Relaxed point defects in NbVO5 (Pnma)

Each is one defect in a periodic cell, named by the atoms that it adds and removes. Nearby atoms may have rearranged, and its site needn't be the most stable one. Unless it was free, the lattice is the bulk crystal's, which may come from another functional.

One interstitial Li atom (LiNb8O40V8, net moment 0.3 μB), relaxed in r2SCAN with the lattice free:
57
Lattice="0.0295 -5.5349 -6.9598 -0.0258 -5.5361 6.9606 -11.8815 -16.6025 0.0484" pbc="T T T"
O -10.274 -19.489 -5.851
O -6.919 -15.318 -4.753
O -4.626 -13.699 -4.644
Nb -11.129 -20.807 -4.505
O -4.424 -10.936 -4.441
V -4.089 -12.4 -3.679
O -9.432 -20.812 -3.55
O -0.059 -5.431 -3.359
O -2.414 -6.973 -3.301
V -7.759 -15.16 -3.246
O -7.436 -19.218 -2.481
O -7.349 -13.667 -2.527
Nb -0.703 -6.924 -2.369
O -7.3 -16.418 -2.23
O -4.847 -12.405 -2.13
O -1.406 -8.48 -1.212
O -11.002 -23.512 -1.104
O -11.078 -17.957 -1.095
Nb -6.626 -17.966 -1.061
Nb -6.673 -12.444 -1.078
O -1.783 -11.244 -1.05
O -1.581 -5.668 -1.008
Li -3.811 -11.534 -0.718
O -8.391 -17.963 -0.209
O -8.341 -12.379 -0.164
V -1.839 -9.756 -0.209
V -1.853 -4.208 -0.207
O -6.02 -13.963 -0.112
O -5.863 -16.734 0.148
O -5.695 -11.232 0.083
O -3.511 -15.166 0.245
O -3.508 -9.682 0.227
V -10.035 -23.569 0.306
V -10.043 -18.055 0.285
O -10.306 -19.504 1.099
Nb -5.268 -15.196 1.115
O -0.844 -9.77 1.187
Nb -5.322 -9.657 1.157
O -0.877 -4.145 1.213
O -10.44 -22.295 1.323
O -10.401 -16.766 1.319
O -6.902 -15.201 2.238
O -4.587 -13.659 2.288
Nb -11.211 -20.757 2.474
O -4.431 -10.927 2.527
V -4.131 -12.389 3.308
O -11.812 -24.811 3.445
O -9.47 -20.771 3.425
O -11.812 -19.256 3.459
O -2.43 -6.984 3.55
O -0.109 -5.418 3.617
V -7.764 -15.15 3.716
Nb -0.714 -6.966 4.546
O -7.252 -16.428 4.711
O -5.03 -12.457 4.767
O -1.504 -8.452 5.733
O -6.075 -13.979 6.877
